Relaxed point defects in Al4SbP3 (Amm2)

Each is one defect in a periodic cell, named by the atoms that it adds and removes. Nearby atoms may have rearranged, and its site needn't be the most stable one. Unless it was free, the lattice is the bulk crystal's, which may come from another functional.

One P vacancy (Al24P17Sb6, charge -3), loosely relaxed in r2SCAN+rVV10:
47
Lattice="7.9651 -3.9919 5.6434 7.9651 -3.9919 -5.6434 7.9651 7.9839 0" pbc="T T T"
Al 7.974 -3.898 -5.525
P 11.951 -1.969 -4.253
P 15.911 2.082 -4.267
P 7.976 -1.938 -4.215
P 11.931 2.001 -4.219
Al 14.015 -2.092 -2.971
Al 5.962 -2.062 -2.851
Al 13.923 2.12 -2.939
Al 17.891 2.146 -2.917
Al 9.996 -2.02 -2.843
Al 9.976 2.001 -2.779
P 13.897 3.957 -1.477
P 9.996 -3.988 -1.45
P 13.917 -3.931 -1.405
Sb 13.927 0.003 -1.439
Sb 17.906 0.034 -1.401
P 9.943 4.019 -1.426
Sb 6.213 -0.155 -1.103
Sb 9.737 -0.06 -1.147
Al 7.948 -3.88 -0.069
Al 15.928 -3.965 -0.031
Al 11.961 -3.922 -0.004
Al 7.973 4.013 0.049
Al 11.937 4.014 -0.038
Al 3.933 0.03 0.072
Al 11.947 -0.022 0.186
Al 15.904 -0.029 0.213
Al 19.937 0.031 0.166
Al 7.93 -1.429 0.859
P 7.991 2.024 1.33
P 11.954 -5.935 1.412
P 11.95 2.025 1.413
P 15.921 2.021 1.375
P 11.838 6.011 1.36
P 12.09 -1.997 1.519
P 15.97 -2.04 1.473
Al 9.919 -1.62 2.525
Al 5.991 -1.706 2.553
Al 9.899 1.933 2.708
Al 13.951 1.922 2.744
Al 17.9 1.923 2.73
Al 14.052 -2 2.925
Sb 9.916 -3.812 4.057
Sb 13.938 4.129 4.139
P 13.964 0.031 4.244
P 9.981 0.079 4.253
Al 11.954 0.031 5.628

One P vacancy (Al24P17Sb6, charge +1), loosely relaxed in r2SCAN+rVV10:
47
Lattice="7.9651 -3.9919 5.6434 7.9651 -3.9919 -5.6434 7.9651 7.9839 0" pbc="T T T"
Al 7.977 -3.978 -5.524
P 15.929 2.004 -4.264
P 7.974 -1.99 -4.244
P 11.918 -1.945 -4.203
P 11.917 2.008 -4.223
Al 6.035 -2.079 -2.864
Al 9.923 -2.074 -2.876
Al 13.928 -2.069 -2.879
Al 13.931 2.105 -2.949
Al 17.934 2.119 -2.944
Al 9.93 2.065 -2.813
P 9.992 -3.995 -1.425
P 13.937 -3.938 -1.395
Sb 13.917 0.034 -1.41
Sb 17.931 0.059 -1.392
P 9.96 3.998 -1.4
P 13.925 3.978 -1.426
Sb 6.123 -0.055 -1.222
Sb 9.797 -0.076 -1.218
Al 15.941 3.449 -0.347
Al 11.965 -3.992 0.027
Al 15.934 -3.988 -0.013
Al 19.909 -3.971 0.001
Al 7.967 3.961 -0.002
Al 11.932 3.982 0.001
Al 3.926 0.093 0.105
Al 15.921 -0.079 0.195
Al 11.944 -0.006 0.212
Al 19.976 0.046 0.153
Al 7.961 -0.338 0.801
P 3.958 -1.937 1.324
P 15.937 1.932 1.448
P 11.933 2.015 1.435
P 12.005 -5.965 1.451
P 11.99 -2.015 1.461
P 15.934 -2.047 1.458
P 7.961 1.995 1.473
Al 5.993 -1.67 2.6
Al 9.903 -1.676 2.614
Al 9.946 1.943 2.783
Al 13.912 1.896 2.761
Al 17.966 1.879 2.75
Al 13.994 -1.912 2.853
Sb 9.914 -3.861 4.057
Sb 13.982 4.124 4.084
P 9.958 0.064 4.25
P 13.941 0.023 4.258

One P vacancy (Al24P17Sb6, charge -1), relaxed in r2SCAN+rVV10:
47
Lattice="7.9651 -3.9919 5.6434 7.9651 -3.9919 -5.6434 7.9651 7.9839 0" pbc="T T T"
Al 15.86 3.98 -5.534
P 7.928 -1.989 -4.316
P 11.974 -1.971 -4.298
P 15.918 1.985 -4.284
P 11.954 2.001 -4.194
Al 9.958 -2.585 -3.118
Al 17.941 2.604 -3.108
Al 6.049 -2.162 -2.859
Al 13.883 -2.138 -2.874
Al 9.96 1.927 -2.856
Al 13.994 2.138 -2.874
Sb 9.962 -0.362 -1.497
Sb 17.922 0.364 -1.513
Sb 6.06 0.002 -1.445
Sb 13.939 -0.002 -1.398
P 13.666 -3.984 -1.34
P 10.013 3.842 -1.347
P 14.207 3.979 -1.342
Al 15.79 -3.961 -0.022
Al 19.906 -3.953 0.003
Al 7.985 3.955 0.012
Al 12.087 3.955 -0.018
Al 4.047 0.014 0.112
Al 8.422 -4.003 0.213
Al 11.49 -4.01 0.217
Al 8.034 -0.036 0.203
Al 11.902 -0.049 0.17
Al 15.984 0.031 0.164
Al 19.841 0.02 0.196
P 4.022 -1.998 1.33
P 15.942 -1.988 1.408
P 11.935 1.977 1.41
P 7.964 -1.963 1.55
P 11.918 -1.968 1.529
P 15.958 1.95 1.522
P 19.919 1.943 1.545
P 7.964 1.985 1.451
Al 13.96 -1.856 2.757
Al 5.902 -1.835 2.785
Al 13.925 1.845 2.752
Al 9.955 2.056 2.783
Al 9.941 -1.77 2.854
Al 17.934 1.763 2.851
Sb 9.956 -3.994 4.225
Sb 13.853 3.98 4.192
P 13.941 -0.002 4.258
P 9.903 0.154 4.287

One P vacancy (Al24P17Sb6, charge -2, atomic moments summing to 0.4 μB), loosely relaxed in r2SCAN+rVV10:
47
Lattice="7.9651 -3.9919 5.6434 7.9651 -3.9919 -5.6434 7.9651 7.9839 0" pbc="T T T"
Al 7.993 -3.914 -5.523
P 15.913 2.074 -4.262
P 7.978 -1.946 -4.226
P 11.95 -1.946 -4.241
P 11.903 1.994 -4.205
Al 14.015 -2.074 -2.963
Al 5.978 -2.078 -2.863
Al 9.98 -2.059 -2.856
Al 13.917 2.118 -2.942
Al 17.912 2.134 -2.936
Al 9.928 2.026 -2.771
P 10.002 -4.011 -1.465
P 13.902 3.956 -1.483
P 13.925 -3.914 -1.399
Sb 13.906 0.012 -1.431
Sb 17.904 0.042 -1.403
P 9.941 4.023 -1.418
Sb 6.241 -0.131 -1.133
Sb 9.719 -0.101 -1.136
Al 7.961 -3.918 -0.103
Al 15.929 -3.964 -0.026
Al 11.953 -3.936 -0.013
Al 7.967 4.02 0.047
Al 11.946 4.009 -0.048
Al 3.973 0.05 0.106
Al 11.937 -0.013 0.219
Al 15.901 -0.012 0.208
Al 19.938 0.033 0.168
Al 7.946 -1.471 0.827
P 7.981 2.031 1.327
P 11.882 6.014 1.347
P 11.965 -5.935 1.416
P 11.947 2.036 1.418
P 15.922 2.03 1.378
P 12.051 -2.006 1.512
P 15.948 -2.026 1.463
Al 5.992 -1.682 2.592
Al 9.914 -1.646 2.586
Al 9.892 1.949 2.703
Al 13.951 1.928 2.743
Al 17.907 1.911 2.721
Al 14.036 -1.962 2.908
Sb 9.953 -3.84 4.072
Sb 13.955 4.13 4.138
P 13.954 0.043 4.247
P 9.966 0.091 4.244
Al 11.941 0.04 5.622

One Sb vacancy (Al24P18Sb5, charge +3), loosely relaxed in r2SCAN+rVV10:
47
Lattice="7.9651 -3.9919 5.6434 7.9651 -3.9919 -5.6434 7.9651 7.9839 0" pbc="T T T"
Al 15.78 3.979 -5.271
P 8.003 -1.966 -4.212
P 11.91 -1.953 -4.208
P 15.969 1.949 -4.192
P 11.97 1.977 -4.214
Al 5.991 -2.166 -2.88
Al 13.939 -2.096 -2.877
Al 9.97 2.129 -2.901
Al 13.933 2.097 -2.868
Al 9.957 -2.107 -2.839
Al 17.922 2.101 -2.825
Sb 5.836 -0.007 -1.477
P 9.959 -3.989 -1.388
P 13.927 -3.972 -1.402
Sb 9.897 0.031 -1.4
Sb 13.939 -0.001 -1.376
Sb 17.982 -0.034 -1.387
P 9.968 4.031 -1.376
P 13.952 3.974 -1.396
Al 7.976 -3.997 -0.032
Al 11.941 -3.988 -0.032
Al 15.901 -3.972 -0.013
Al 7.95 3.981 -0.013
Al 11.975 3.968 -0.011
Al 7.87 0.019 0.18
Al 11.906 0.006 0.202
Al 15.965 -0.011 0.204
Al 20.012 -0.024 0.182
Al 4.135 -0.002 0.373
P 11.988 -5.962 1.41
P 7.934 -2.023 1.415
P 11.949 -2.041 1.444
P 15.935 -2.012 1.441
P 7.945 2.012 1.422
P 11.947 2.005 1.437
P 15.94 2.041 1.442
P 11.907 5.946 1.442
Al 9.938 -1.613 2.546
Al 17.948 1.617 2.548
Al 9.943 1.866 2.743
Al 5.96 -1.825 2.762
Al 13.952 -1.838 2.754
Al 13.93 1.84 2.75
P 13.942 0.003 4.247
Sb 14.082 4.001 4.163
P 9.946 -0.038 4.266
Al 11.964 0.014 5.626

One Sb vacancy (Al24P18Sb5, charge -3), loosely relaxed in r2SCAN+rVV10:
47
Lattice="7.9651 -3.9919 5.6434 7.9651 -3.9919 -5.6434 7.9651 7.9839 0" pbc="T T T"
Al 11.945 0.001 -5.592
P 11.919 -1.994 -4.313
P 7.979 -1.965 -4.199
P 11.985 2.012 -4.181
P 15.95 1.981 -4.197
Al 10.012 -2.064 -2.924
Al 13.852 -2.09 -2.931
Al 5.988 -2.036 -2.861
Al 9.969 2.113 -2.86
Al 13.981 2.122 -2.855
Al 17.997 2.094 -2.938
P 9.982 -3.986 -1.433
P 13.942 -3.997 -1.44
Sb 13.952 0.002 -1.352
Sb 18.024 -0.007 -1.384
P 9.97 3.982 -1.399
P 13.962 4.01 -1.381
Sb 5.545 -0.007 -1.254
Sb 9.835 0 -1.345
Al 2.796 -0.057 -0.888
Al 8.001 -3.977 0.019
Al 11.972 -3.992 -0.01
Al 15.952 -4.002 -0.016
Al 7.989 3.994 0.008
Al 11.94 4.002 0.042
Al 0.507 0.006 0.182
Al 7.761 -0.049 0.234
Al 11.903 -0.017 0.225
Al 16.013 0.036 0.248
Al 20.092 0.007 0.184
P 3.963 -1.953 1.293
P 11.984 -5.981 1.41
P 11.962 -2.021 1.441
P 15.943 -2.012 1.445
P 7.941 1.997 1.439
P 8.03 -2.04 1.506
P 11.98 1.993 1.466
P 16.044 2.046 1.504
Al 5.916 -1.921 2.688
Al 13.941 -1.95 2.801
Al 9.954 1.854 2.775
Al 14.007 1.896 2.786
Al 10.068 -2.173 3.026
Al 18.068 2.12 3.008
P 9.977 -0.006 4.248
P 13.955 -0.004 4.252
Sb 14.24 4.009 4.289

One Sb vacancy (Al24P18Sb5, charge +1), relaxed in r2SCAN+rVV10:
47
Lattice="7.9651 -3.9919 5.6434 7.9651 -3.9919 -5.6434 7.9651 7.9839 0" pbc="T T T"
Al 11.96 -0.017 -5.62
P 8.032 -2.03 -4.258
P 11.891 -2.032 -4.263
P 15.986 2.022 -4.263
P 11.968 1.98 -4.196
Al 6.028 -2.133 -2.899
Al 9.96 -2.073 -2.865
Al 13.896 -2.134 -2.908
Al 9.968 2.137 -2.885
Al 13.987 2.125 -2.912
Al 17.916 2.067 -2.862
P 9.956 -3.992 -1.408
P 13.929 -3.989 -1.398
Sb 5.702 -0.047 -1.361
Sb 9.872 0.041 -1.367
Sb 13.949 -0.006 -1.406
Sb 18.017 -0.034 -1.354
P 9.961 4.033 -1.366
P 13.948 3.98 -1.402
Al 11.934 -3.995 -0.027
Al 15.91 -4.012 0.021
Al 0.573 -0.01 0.035
Al 7.953 4.003 0.026
Al 11.964 3.997 0.02
Al 15.939 3.984 -0.033
Al 3.428 -0.028 0.052
Al 7.814 0.011 0.19
Al 11.925 0.018 0.202
Al 15.975 -0.017 0.221
Al 20.07 -0.011 0.206
P 11.964 -5.946 1.449
P 7.932 -2.036 1.433
P 7.943 2.006 1.442
P 11.893 6.002 1.391
P 11.947 -2.034 1.452
P 15.925 -2.023 1.464
P 11.956 2.013 1.461
P 15.94 2.043 1.466
Al 9.933 -1.704 2.622
Al 17.938 1.792 2.707
Al 5.918 -1.865 2.751
Al 13.942 -1.904 2.812
Al 9.944 1.863 2.763
Al 13.935 1.904 2.812
P 9.95 -0.038 4.278
P 13.938 -0.002 4.26
Sb 14.216 4.036 4.284

One Sb vacancy (Al24P18Sb5, charge -1), relaxed in r2SCAN+rVV10:
47
Lattice="7.9651 -3.9919 5.6434 7.9651 -3.9919 -5.6434 7.9651 7.9839 0" pbc="T T T"
P 7.995 -1.988 -4.189
P 11.914 -2.004 -4.209
P 11.948 1.983 -4.223
P 15.95 1.979 -4.192
Al 5.955 -2.076 -2.902
Al 13.939 -2.117 -2.904
Al 13.937 2.108 -2.896
Al 9.962 2.303 -2.887
Al 9.956 -2.023 -2.837
Al 17.919 2.023 -2.835
P 9.95 4.31 -1.464
P 9.958 -3.988 -1.424
P 13.993 -4.003 -1.436
Sb 18.025 -0.135 -1.367
Sb 13.932 -0.005 -1.378
Sb 9.856 0.148 -1.386
P 13.887 4 -1.436
Sb 5.6 -0.025 -1.312
Al 11.995 -3.983 -0.064
Al 15.881 3.998 -0.066
Al 15.988 -4.042 -0.01
Al 7.995 4.036 -0.015
Al 11.892 4.039 -0.007
Al 0.626 -0.019 0.221
Al 3.349 -0.037 0.22
Al 7.788 -0.007 0.175
Al 11.894 0.002 0.214
Al 15.987 0.004 0.223
Al 20.096 0.004 0.185
P 11.954 -5.929 1.38
P 7.962 -2.042 1.378
P 11.953 -2.044 1.4
P 15.934 -2.019 1.449
P 7.963 2.005 1.412
P 11.948 2.02 1.445
P 15.942 2.063 1.408
P 11.933 5.962 1.468
Al 9.963 -2.511 2.728
Al 6.007 -1.92 2.748
Al 17.935 2.535 2.741
Al 13.914 -1.925 2.777
Al 9.951 1.696 2.763
Al 13.963 1.921 2.773
P 9.968 -0.303 4.184
P 13.938 0 4.239
Sb 14.313 4.001 4.327
Al 11.916 -0.052 5.627

One Sb vacancy (Al24P18Sb5, charge -2, atomic moments summing to 0.3 μB), loosely relaxed in r2SCAN+rVV10:
47
Lattice="7.9651 -3.9919 5.6434 7.9651 -3.9919 -5.6434 7.9651 7.9839 0" pbc="T T T"
P 7.983 -2.02 -4.232
P 11.927 -2.013 -4.237
P 11.957 1.988 -4.224
P 15.96 1.982 -4.226
Al 5.95 -2.061 -2.917
Al 9.951 -2.074 -2.884
Al 13.934 -2.111 -2.902
Al 17.924 2.046 -2.865
Al 13.959 2.12 -2.911
Al 9.963 2.222 -2.868
P 9.951 4.18 -1.456
P 9.957 -4.001 -1.422
P 13.977 -4.005 -1.435
Sb 18.018 -0.098 -1.371
Sb 13.953 0.014 -1.376
Sb 9.846 0.064 -1.398
P 13.901 4.008 -1.439
Sb 5.601 -0.007 -1.327
Al 11.982 -3.99 -0.041
Al 15.98 -4.04 -0.009
Al 8.007 4.005 -0.02
Al 11.89 4.01 -0.018
Al 15.889 4 -0.041
Al 0.666 -0.056 0.127
Al 3.318 -0.054 0.144
Al 7.777 -0.012 0.169
Al 11.894 -0.004 0.194
Al 20.074 0.039 0.213
Al 15.999 0.041 0.251
P 11.903 -5.912 1.435
P 7.968 -2.025 1.386
P 11.941 -2.026 1.393
P 15.936 -2.013 1.439
P 7.964 1.994 1.418
P 11.953 2.007 1.442
P 11.93 5.967 1.429
P 15.983 2.088 1.463
Al 5.993 -1.914 2.726
Al 9.968 -2.469 2.793
Al 13.91 -1.916 2.755
Al 9.958 1.733 2.772
Al 13.969 1.926 2.773
Al 17.929 2.585 2.97
P 9.97 -0.228 4.195
P 13.947 -0.002 4.232
Sb 14.284 4.017 4.325
Al 11.926 -0.041 5.628

One Al vacancy (Al23P18Sb6, charge -3), loosely relaxed in r2SCAN+rVV10:
47
Lattice="7.9651 -3.9919 5.6434 7.9651 -3.9919 -5.6434 7.9651 7.9839 0" pbc="T T T"
P 7.983 -1.992 -4.318
P 15.943 2.03 -4.344
P 11.953 -1.985 -4.223
P 11.962 1.994 -4.225
Al 6.059 -2.085 -2.976
Al 9.889 -2.089 -2.956
Al 14.035 2.103 -2.969
Al 17.851 2.086 -2.974
Al 13.932 -2.122 -2.873
Al 9.98 2.128 -2.88
P 9.954 -3.993 -1.451
P 13.961 3.999 -1.452
P 13.947 -4.008 -1.407
Sb 5.935 -0.023 -1.391
Sb 9.942 -0.006 -1.394
Sb 13.932 0.016 -1.391
Sb 17.93 0.012 -1.402
P 9.966 4.01 -1.416
Al 7.971 -3.986 -0.022
Al 11.947 -4.003 -0.027
Al 15.94 -4.013 0.045
Al 7.971 4.025 0.038
Al 11.959 4.009 -0.032
Al 3.868 -0.002 0.129
Al 19.992 0.008 0.121
Al 7.936 -0.039 0.216
Al 11.934 -0.009 0.219
Al 15.938 0.042 0.215
P 11.947 -5.97 1.418
P 11.944 -2.026 1.447
P 15.943 -1.973 1.436
P 7.96 1.982 1.43
P 11.955 2.021 1.432
P 15.936 2.043 1.444
P 11.96 5.972 1.422
P 7.971 -2.04 1.459
Al 5.954 -2.019 2.835
Al 13.95 -1.886 2.773
Al 9.954 1.873 2.766
Al 13.93 2.004 2.835
Al 17.949 2.024 2.836
Al 9.969 -2.033 2.864
P 9.966 -0.014 4.234
P 13.945 0.01 4.229
Sb 9.598 -4.004 4.513
Sb 14.227 3.978 4.468
Al 11.955 0.005 5.634

One Al vacancy (Al23P18Sb6, charge -2, atomic moments summing to 0.5 μB), loosely relaxed in r2SCAN+rVV10:
47
Lattice="7.9651 -3.9919 5.6434 7.9651 -3.9919 -5.6434 7.9651 7.9839 0" pbc="T T T"
P 7.963 -1.989 -4.308
P 15.935 2.016 -4.327
P 11.922 -1.977 -4.217
P 11.976 1.981 -4.212
Al 17.841 2.089 -2.951
Al 6.054 -2.074 -2.945
Al 9.869 -2.087 -2.937
Al 13.92 -2.12 -2.88
Al 9.98 2.127 -2.876
Al 14.035 2.094 -2.943
P 9.947 -3.993 -1.442
P 13.945 -3.998 -1.408
Sb 5.845 -0.008 -1.376
Sb 9.93 0.003 -1.386
Sb 13.96 0.003 -1.39
Sb 18.046 0.009 -1.395
P 9.961 4.001 -1.403
P 13.955 4 -1.445
Al 7.965 -3.986 -0.032
Al 11.943 -3.998 -0.031
Al 7.966 4.014 0.048
Al 11.961 4.003 -0.031
Al 15.932 -4.006 0.053
Al 3.788 -0.005 0.191
Al 7.9 -0.006 0.197
Al 11.948 -0.006 0.217
Al 15.998 0.007 0.187
Al 20.094 0.008 0.195
P 11.956 -5.956 1.435
P 7.967 -2.015 1.425
P 11.934 -2.027 1.446
P 15.945 -1.98 1.447
P 7.959 1.989 1.445
P 11.968 2.022 1.438
P 15.947 2.017 1.406
P 11.946 5.962 1.438
Al 5.983 -1.956 2.801
Al 9.942 -1.98 2.826
Al 13.939 -1.884 2.768
Al 9.965 1.872 2.768
Al 13.969 1.949 2.798
Al 17.923 1.965 2.807
P 9.955 -0.009 4.24
P 13.947 0.005 4.232
Sb 9.527 -4.01 4.438
Sb 14.32 3.985 4.398
Al 11.95 0.004 5.626

One interstitial P atom (Al24P19Sb6, charge +1), relaxed in r2SCAN+rVV10:
49
Lattice="7.9651 -3.9919 5.6434 7.9651 -3.9919 -5.6434 7.9651 7.9839 0" pbc="T T T"
Al 15.894 3.999 -5.443
P 11.454 -1.901 -4.41
P 7.856 -1.995 -4.188
P 15.915 1.994 -4.208
P 11.914 2.083 -4.236
P 13.313 -0.996 -3.79
Al 17.912 2.142 -2.901
Al 9.948 2.188 -2.898
Al 13.915 2.216 -2.93
Al 9.747 -2.103 -2.806
Al 5.912 -2.028 -2.833
Al 14.726 -2.335 -2.653
Sb 13.828 0.038 -1.479
Sb 17.963 0.014 -1.453
P 9.957 -3.986 -1.395
Sb 9.954 0.048 -1.448
P 9.953 4.036 -1.4
P 13.942 4.053 -1.404
P 14.003 -4.075 -1.316
Sb 5.974 0.086 -1.314
Al 19.872 -3.864 -0.06
Al 15.988 -4.036 0.047
Al 11.936 -3.939 0.001
Al 7.955 4.01 0.007
Al 11.959 4.03 -0.028
Al 15.93 3.988 -0.02
Al 15.974 -0.094 0.119
Al 3.931 -0.004 0.211
Al 8.023 -0.016 0.213
Al 11.888 -0.023 0.22
Al 19.912 0.095 0.194
P 12.136 2.014 1.348
P 15.954 1.954 1.332
P 11.942 -5.899 1.431
P 3.991 -1.995 1.449
P 7.988 -2.024 1.428
P 15.913 -2.025 1.43
P 8.376 2.003 1.375
P 11.949 -2 1.452
Al 6.001 -1.895 2.744
Al 10.247 1.894 2.729
Al 14.044 1.873 2.726
Al 17.911 1.887 2.72
Al 9.956 -1.867 2.776
Al 13.935 -1.843 2.774
Sb 9.919 -3.997 4.227
P 13.945 0.03 4.231
P 9.953 0.054 4.186
Sb 13.932 3.981 4.216

One interstitial P atom (Al24P19Sb6, charge +3), loosely relaxed in r2SCAN+rVV10:
49
Lattice="7.9651 -3.9919 5.6434 7.9651 -3.9919 -5.6434 7.9651 7.9839 0" pbc="T T T"
Al 7.94 -3.949 -5.262
P 11.955 -1.972 -4.309
P 7.911 -1.893 -4.177
P 11.977 2.037 -4.187
P 15.948 1.98 -4.16
Al 5.905 -2.15 -2.896
Al 9.899 -2.133 -2.909
Al 14.022 -2.118 -2.925
Al 13.946 2.114 -2.856
Al 9.978 2.152 -2.888
Al 17.888 2.084 -2.803
P 9.971 -3.978 -1.411
P 13.946 -3.967 -1.424
Sb 6.062 0.033 -1.414
Sb 9.954 -0.005 -1.449
Sb 13.911 -0.021 -1.417
Sb 17.988 -0.035 -1.359
P 9.981 4.014 -1.394
P 13.952 4 -1.389
P 3.995 1.599 -1.049
Al 19.931 -3.804 -0.06
Al 7.981 -3.976 -0.028
Al 11.96 -3.961 -0.033
Al 15.909 -3.932 -0.014
Al 11.966 3.908 -0.026
Al 8.005 4.047 -0.01
Al 11.932 -0.019 0.212
Al 15.946 0.02 0.166
Al 20 0.024 0.201
Al 8.039 0.058 0.274
Al 3.995 -0.311 0.394
P 11.961 -5.93 1.394
P 7.945 -1.993 1.402
P 15.975 -1.972 1.415
P 11.977 1.982 1.428
P 15.969 2.036 1.401
P 8.031 2.075 1.421
P 11.944 -2.032 1.471
P 11.96 5.76 1.586
Al 9.894 -1.799 2.716
Al 14.013 -1.777 2.692
Al 17.966 1.829 2.698
Al 13.983 1.887 2.709
Al 6.039 -1.883 2.816
Al 10.003 1.907 2.756
P 13.987 0.048 4.243
Sb 14.065 3.959 4.238
Sb 9.858 -3.977 4.252
P 9.938 0.036 4.251

One interstitial P atom (Al24P19Sb6, charge -1), loosely relaxed in r2SCAN+rVV10:
49
Lattice="7.9651 -3.9919 5.6434 7.9651 -3.9919 -5.6434 7.9651 7.9839 0" pbc="T T T"
Al 7.934 -3.866 -5.485
Al 12 -0.066 -5.546
P 7.878 -1.902 -4.224
P 11.915 1.996 -4.212
P 15.907 2.138 -4.237
P 11.824 -2.01 -4.119
Al 5.889 -2.093 -2.917
Al 9.823 -2.068 -2.858
Al 13.906 -2.139 -2.921
Al 9.913 2.138 -2.886
Al 13.907 2.144 -2.909
Al 17.898 2.168 -2.917
Sb 13.941 -0.008 -1.479
Sb 17.903 0.035 -1.454
P 9.945 4.064 -1.453
P 9.885 -3.973 -1.403
P 13.835 -3.994 -1.379
Sb 5.936 -0.023 -1.405
Sb 9.875 0.054 -1.362
P 13.893 4.009 -1.434
Al 7.908 4.324 -0.186
Al 15.892 -3.941 -0.052
Al 11.875 -3.986 -0.009
Al 15.868 3.952 -0.022
Al 11.91 4.054 -0.045
Al 11.948 -0.005 0.133
Al 15.906 -0.028 0.149
Al 3.926 0.048 0.189
Al 19.872 0.007 0.171
Al 7.902 0.013 0.283
P 7.197 2.359 0.722
P 12.007 2.041 1.323
P 7.909 -2.094 1.391
P 3.948 -1.978 1.403
P 11.911 -1.985 1.417
P 15.894 -1.994 1.418
P 15.94 1.977 1.375
P 19.864 2.012 1.39
P 8.259 1.227 2.255
Al 5.937 -1.856 2.744
Al 9.9 -1.816 2.725
Al 13.942 1.941 2.654
Al 17.907 1.921 2.716
Al 13.903 -1.864 2.772
Al 10.326 1.812 2.955
P 13.849 0.112 4.133
Sb 9.925 -3.95 4.197
Sb 13.903 4.005 4.21
P 10.057 -0.075 4.385

One interstitial P atom (Al24P19Sb6, charge -3), relaxed in r2SCAN+rVV10:
49
Lattice="7.9651 -3.9919 5.6434 7.9651 -3.9919 -5.6434 7.9651 7.9839 0" pbc="T T T"
Al 7.982 -3.994 -5.483
P 7.938 -1.99 -4.201
P 11.979 -1.936 -4.25
P 11.952 1.931 -4.245
P 15.995 1.999 -4.186
Al 5.96 -2.075 -2.904
Al 9.979 -2.081 -2.905
Al 13.97 -2.112 -2.891
Al 9.953 2.114 -2.885
Al 13.948 2.081 -2.897
Al 17.967 2.079 -2.895
P 13.902 -4.05 -1.465
P 9.923 -4.025 -1.48
Sb 5.975 0.085 -1.45
P 14.002 4.031 -1.471
P 10.03 4.055 -1.455
Sb 17.947 -0.085 -1.449
Sb 10.034 0.008 -1.352
Sb 13.88 -0.013 -1.349
Al 11.908 -4.181 -0.16
Al 12.015 4.175 -0.143
Al 7.98 -3.991 -0.015
Al 15.73 -3.937 0.125
Al 8.202 3.952 0.141
Al 19.926 -0.067 0.173
Al 7.969 0.009 0.173
Al 15.949 -0.009 0.172
Al 3.997 0.054 0.179
Al 11.953 -0.014 0.441
P 11.962 -2.333 1.192
P 11.963 2.31 1.204
P 8.061 -2.003 1.415
P 4.038 -1.936 1.404
P 19.892 1.928 1.392
P 15.868 2.003 1.414
P 15.835 -1.942 1.529
P 8.09 1.942 1.526
Al 6.056 -1.924 2.716
Al 10.157 -1.702 2.74
Al 17.873 1.925 2.713
Al 13.758 -1.686 2.78
Al 10.168 1.681 2.78
Al 13.775 1.7 2.752
P 11.988 -0.024 2.906
Sb 9.982 -3.912 4.186
Sb 13.95 3.912 4.186
P 9.66 0.002 4.481
P 14.281 0.005 4.493
Al 11.968 0.002 5.439

One interstitial P atom (Al24P19Sb6, charge +2, atomic moments summing to 0.5 μB), relaxed in r2SCAN+rVV10:
49
Lattice="7.9651 -3.9919 5.6434 7.9651 -3.9919 -5.6434 7.9651 7.9839 0" pbc="T T T"
Al 7.977 -3.939 -5.303
P 7.982 -1.923 -4.155
P 11.98 1.948 -4.234
P 15.962 1.985 -4.199
P 11.953 -1.916 -4.019
Al 5.948 -2.177 -2.911
Al 9.998 2.125 -2.913
Al 13.946 2.107 -2.903
Al 17.921 2.101 -2.853
Al 9.921 -2.104 -2.77
Al 13.987 -2.078 -2.774
Sb 6.092 0.015 -1.494
P 9.956 -4.013 -1.375
P 13.961 -3.996 -1.378
Sb 17.997 0 -1.383
Sb 9.878 0.051 -1.374
Sb 13.951 0.054 -1.359
P 9.981 3.984 -1.404
P 13.949 3.978 -1.406
Al 11.959 -3.988 -0.028
Al 15.948 -3.973 -0.011
Al 7.993 4.02 -0.019
Al 11.963 3.953 -0.029
Al 15.927 3.983 -0.015
Al 19.99 -0.026 0.207
Al 11.921 0.062 0.186
Al 15.985 0.051 0.184
Al 7.951 0.099 0.324
Al 3.996 0.001 0.506
P 11.974 -5.968 1.407
P 7.908 -1.991 1.385
P 11.951 -1.99 1.358
P 16.007 -1.975 1.373
P 15.961 2.034 1.445
P 11.964 2.033 1.455
P 7.967 2.095 1.492
P 11.964 5.906 1.465
Al 14.023 -1.787 2.629
Al 9.902 -1.813 2.654
Al 17.972 1.807 2.708
Al 5.996 -1.876 2.796
Al 9.979 1.902 2.78
Al 13.967 1.878 2.755
Sb 9.856 -4.004 4.172
P 9.948 -0.004 4.225
P 13.982 0.002 4.231
Sb 14.048 3.982 4.249
P 11.96 -2.572 4.288
Al 11.963 -0.057 5.608

One interstitial P atom (Al24P19Sb6, charge -2, atomic moments summing to 0.5 μB), loosely relaxed in r2SCAN+rVV10:
49
Lattice="7.9651 -3.9919 5.6434 7.9651 -3.9919 -5.6434 7.9651 7.9839 0" pbc="T T T"
Al 7.98 -3.979 -5.482
P 7.953 -1.982 -4.202
P 11.973 -1.948 -4.222
P 11.953 1.935 -4.22
P 15.979 2.03 -4.169
Al 5.971 -2.086 -2.897
Al 9.976 -2.094 -2.888
Al 13.963 -2.115 -2.874
Al 9.968 2.133 -2.858
Al 13.942 2.106 -2.875
Al 17.957 2.095 -2.884
P 9.93 -4.023 -1.45
Sb 17.954 -0.078 -1.46
Sb 5.962 0.072 -1.452
P 13.937 -4.039 -1.43
Sb 10.007 0.009 -1.364
Sb 13.917 -0.006 -1.363
P 13.982 4.037 -1.431
P 10.007 4.059 -1.409
Al 11.924 -4.22 -0.138
Al 11.996 4.197 -0.08
Al 7.978 -3.987 -0.006
Al 15.794 -3.923 0.126
Al 8.135 4.01 0.143
Al 19.928 -0.081 0.172
Al 7.953 0.018 0.167
Al 15.97 -0.007 0.167
Al 3.99 0.063 0.179
Al 11.961 -0.014 0.344
P 11.968 -2.323 1.174
P 11.963 2.276 1.239
P 8.032 -1.993 1.41
P 4.031 -1.908 1.428
P 19.903 1.904 1.407
P 15.899 2 1.409
P 15.879 -1.935 1.524
P 8.046 1.967 1.494
Al 6.046 -1.908 2.74
Al 10.096 -1.758 2.707
P 11.993 -0.176 2.726
Al 10.115 1.713 2.735
Al 13.834 1.728 2.711
Al 17.89 1.912 2.731
Al 13.821 -1.731 2.76
Sb 9.977 -3.924 4.187
Sb 13.954 3.915 4.187
P 9.74 0.012 4.438
P 14.188 0.03 4.46
Al 11.959 -0.02 5.507
